Relaxed surfaces of TlSe2 (I4/mcm)

Miller indices refer to the conventional cell with roughly a = 6.3 Å, c = 8.3 Å. A slab's termination, or an adsorbate's site, needn't be the most stable one. Unless it was free, the lattice is the bulk crystal's, which may come from another functional.

A (112) slab (20 Se and 10 Tl atoms), relaxed in r2SCAN+rVV10 with the first 12 atoms held:
30
Lattice="6.0084 0 0 0 9.0997 0 0 0 29.258" pbc="T T F"
Se 1.738 2.275 12.395
Tl 5.609 0 13.143
Tl 5.609 4.55 13.143
Se 2.605 5.68 13.143
Se 2.605 7.97 13.143
Se 3.472 2.275 13.891
Se 5.183 6.825 15.367
Tl 3.046 0 16.115
Se 0.042 1.13 16.115
Se 0.042 3.42 16.115
Tl 3.046 4.55 16.115
Se 0.909 6.825 16.863
Tl 5.051 0.349 7.361
Se 3.869 3.46 7.499
Se 2.284 1.755 7.693
Se 4.118 7.045 9.304
Se 4.737 3.666 9.736
Se 5.327 1.463 10.231
Tl 1.848 4.799 10.158
Tl 2.586 0.254 10.356
Se 5.974 7.349 10.656
Se 2.682 1.75 18.602
Tl 0.061 8.845 18.902
Se 3.328 7.637 19.027
Tl 0.799 4.301 19.1
Se 3.919 5.433 19.522
Se 4.538 2.055 19.954
Se 0.363 7.345 21.565
Se 4.786 5.64 21.759
Tl 3.605 8.751 21.897

A (112) slab (28 Se and 14 Tl atoms), relaxed in r2SCAN+rVV10 with the first 12 atoms held:
42
Lattice="6.0084 0 0 0 9.0997 0 0 0 35.2013" pbc="T T F"
Se 5.183 6.825 15.367
Tl 3.046 0 16.115
Se 0.042 1.13 16.115
Se 0.042 3.42 16.115
Tl 3.046 4.55 16.115
Se 0.909 6.825 16.863
Se 2.62 2.275 18.339
Tl 0.483 0 19.086
Tl 0.483 4.55 19.086
Se 3.487 5.68 19.086
Se 3.487 7.97 19.086
Se 4.354 2.275 19.834
Tl 5.05 0.216 7.341
Se 3.855 3.317 7.491
Se 2.269 1.61 7.701
Se 4.127 6.943 9.314
Se 4.732 3.529 9.721
Tl 1.84 4.707 10.084
Se 5.343 1.328 10.209
Tl 2.623 0.139 10.365
Se 5.953 7.268 10.707
Se 1.768 2.188 12.291
Tl 5.606 4.684 13.062
Se 2.619 5.61 13.091
Se 2.527 7.907 13.139
Tl 5.582 9.079 13.196
Se 3.52 2.27 13.787
Se 0.009 6.83 21.414
Tl 3.956 0.021 22.005
Se 1.003 1.193 22.063
Se 0.911 3.489 22.11
Tl 3.932 4.416 22.139
Se 1.761 6.911 22.91
Se 3.584 1.831 24.494
Tl 0.907 8.961 24.836
Se 4.195 7.772 24.992
Tl 1.69 4.393 25.117
Se 4.806 5.571 25.481
Se 5.411 2.157 25.887
Se 1.26 7.489 27.5
Se 5.683 5.782 27.711
Tl 4.488 8.883 27.86

A (213) slab (24 Se and 12 Tl atoms), relaxed in r2SCAN+rVV10 with the first 16 atoms held:
36
Lattice="6.0084 0 0 -2.563 13.9693 0 0 0 25.54" pbc="T T F"
Se 2.605 0.476 10.591
Se 3.472 3.962 10.597
Se -0.825 8.722 11.071
Se 0.042 12.208 11.078
Tl 3.046 11.104 11.318
Tl 3.046 6.658 12.286
Se 0.042 5.554 12.526
Se 0.909 9.04 12.533
Se 0.042 3.317 13.014
Se 2.62 13.8 13.007
Tl 3.046 2.212 13.254
Tl 0.483 11.736 14.222
Se 0.909 0.149 14.469
Se 3.487 10.632 14.462
Se 2.62 4.908 14.943
Se 3.487 8.394 14.949
Se 1.212 12.387 6.86
Se -0.085 1.253 7.045
Tl 2.848 1.206 7.618
Se 3.118 13.087 7.962
Tl -0.374 10.347 8.479
Se 2.497 9.413 8.616
Se 1.766 3.673 9.098
Se 2.615 7.197 9.165
Tl -0.3 6.091 9.402
Tl -0.29 1.607 10.387
Tl 0.374 7.263 15.153
Tl 0.385 2.779 16.138
Se 3.478 1.674 16.375
Se 4.327 5.197 16.442
Se 1.033 13.427 16.924
Tl -2.105 12.493 17.062
Se 0.412 9.753 17.578
Tl 3.245 7.665 17.922
Se 0.169 7.618 18.495
Se 2.318 10.453 18.68

A (112) slab (20 Se and 10 Tl atoms), relaxed in r2SCAN+rVV10:
30
Lattice="6.0084 0 0 0 9.0997 0 0 0 27.782" pbc="T T F"
Se 4.276 6.825 7.241
Tl 2.338 0.033 7.985
Se 5.248 1.138 7.988
Se 5.248 3.412 7.988
Tl 2.338 4.517 7.985
Se 5.977 6.825 8.761
Se 1.835 2.275 10.155
Tl 5.575 4.572 10.886
Se 2.546 5.67 10.894
Se 2.546 7.98 10.894
Tl 5.575 9.078 10.886
Se 3.565 2.275 11.652
Se 5.164 6.825 13.159
Tl 3.046 0.006 13.891
Se 0.042 1.131 13.891
Se 0.042 3.419 13.891
Tl 3.046 4.544 13.891
Se 0.928 6.825 14.623
Se 2.527 2.275 16.13
Tl 0.517 4.572 16.896
Se 3.547 5.67 16.888
Se 3.547 7.98 16.888
Tl 0.517 9.078 16.896
Se 4.257 2.275 17.627
Se 0.115 6.825 19.021
Tl 3.755 0.033 19.797
Se 0.845 1.138 19.794
Se 0.845 3.412 19.794
Tl 3.755 4.517 19.797
Se 1.816 6.825 20.541

A (103) slab (40 Se and 20 Tl atoms), relaxed in r2SCAN+rVV10:
60
Lattice="6.4344 0 0 0 20.8379 0 0 0 26.5174" pbc="T T F"
Tl 6.354 2.351 7.199
Se 0.936 6.597 7.633
Se 4.225 17.077 7.686
Se 2.511 15.676 8.174
Se 5.666 5.226 8.288
Tl 0.007 9.553 8.345
Tl 3.154 19.949 8.375
Se 2.431 3.644 8.684
Se 5.713 13.97 8.756
Se 4.057 2.15 9.364
Se 0.913 12.561 9.478
Tl 3.135 6.502 9.696
Tl 0.03 16.743 9.659
Se 0.766 0.787 9.795
Se 4.024 11.142 9.828
Se 5.621 20.029 10.361
Se 2.416 9.634 10.472
Tl 3.294 14.179 10.712
Tl 0.066 3.717 10.848
Se 2.295 18.603 11.014
Se 5.606 8.277 11.101
Se 3.965 17.161 11.675
Se 0.742 6.745 11.78
Tl 6.398 11.14 12.007
Tl 3.228 0.658 12.054
Se 0.744 15.561 12.334
Se 3.992 5.228 12.378
Se 5.535 14.065 12.905
Se 2.372 3.733 13.003
Tl 3.112 8.153 13.259
Tl 6.302 18.572 13.259
Se 2.372 12.573 13.515
Se 5.535 2.241 13.613
Se 3.992 11.079 14.14
Se 0.744 0.746 14.183
Tl 6.398 5.167 14.51
Tl 3.228 15.649 14.464
Se 0.742 9.562 14.738
Se 3.965 19.984 14.842
Se 5.606 8.03 15.417
Se 2.295 18.541 15.504
Tl 0.066 12.59 15.669
Tl 3.294 2.128 15.806
Se 2.416 6.673 16.045
Se 5.621 17.116 16.156
Se 4.024 5.165 16.689
Se 0.766 15.52 16.722
Tl 3.135 9.804 16.821
Tl 0.03 20.402 16.859
Se 0.913 3.745 17.039
Se 4.057 14.157 17.153
Se 5.713 2.337 17.762
Se 2.431 12.663 17.833
Tl 3.154 17.196 18.143
Tl 0.007 6.754 18.172
Se 5.666 11.08 18.229
Se 2.511 0.63 18.343
Se 4.225 20.067 18.832
Se 0.936 9.71 18.884
Tl 6.354 13.956 19.319

A (103) slab (20 Se and 10 Tl atoms), relaxed in r2SCAN+rVV10 with the first 10 atoms held:
30
Lattice="6.4344 0 0 3.2172 10.4189 0 0 0 26.2165" pbc="T T F"
Se 5.625 8.164 11.136
Se 7.244 6.664 11.746
Tl 3.217 0.715 12.047
Se 4.027 5.184 12.348
Se 2.408 3.684 12.958
Tl 3.217 8.153 13.259
Se 5.625 2.204 13.56
Se 0.81 0.704 14.17
Tl 6.434 5.173 14.47
Se 7.244 9.642 14.771
Tl 6.405 2.318 7.201
Se 7.42 6.549 7.605
Se 5.689 5.199 8.242
Tl 6.402 9.444 8.39
Se 2.481 3.63 8.654
Se 4.083 2.112 9.339
Tl 3.183 6.501 9.682
Se 0.816 0.725 9.797
Se 8.834 9.626 10.413
Tl 6.522 3.692 10.8
Se 5.654 8.125 15.438
Tl 3.352 2.164 15.782
Se 2.486 6.755 16.028
Se 4.067 5.214 16.654
Tl 3.283 9.967 16.859
Se 7.406 3.752 17.001
Se 5.756 2.353 17.716
Tl 6.478 6.732 18.119
Se 2.54 0.621 18.299
Se 7.461 9.634 18.802

A (114) slab (24 Se and 12 Tl atoms), relaxed in r2SCAN+rVV10 with the first 14 atoms held:
36
Lattice="9.0997 0 0 4.5498 9.9098 0 0 0 25.2102" pbc="T T F"
Tl 4.55 3.885 10.803
Tl 9.1 3.885 10.803
Se 11.375 7.802 11.251
Se 5.68 6.751 11.704
Se 7.97 6.751 11.704
Se 11.375 5.699 12.158
Tl 4.55 9.617 12.605
Tl 9.1 9.617 12.605
Se 6.825 3.624 13.053
Se 3.42 2.573 13.506
Se 10.23 2.573 13.506
Se 6.825 1.522 13.959
Tl 4.55 5.439 14.407
Tl 9.1 5.439 14.407
Tl 9.07 2.334 7.248
Se 6.947 6.18 7.711
Se 3.45 4.897 8.2
Se 10.268 5.08 8.22
Se 6.889 4.109 8.677
Tl 4.518 7.745 8.917
Tl 9.109 7.957 9.009
Se 2.186 2.038 9.484
Se 5.598 1.149 9.928
Se 7.893 1.086 9.968
Se 6.719 9.838 10.387
Se 6.931 9.395 14.823
Se 10.306 8.237 15.242
Se 12.602 8.175 15.282
Se 6.914 7.286 15.727
Tl 9.09 1.367 16.201
Tl 4.582 1.579 16.293
Se 11.31 5.215 16.534
Se 7.931 4.244 16.99
Se 5.649 4.426 17.01
Se 2.152 3.143 17.499
Tl 9.129 6.99 17.962
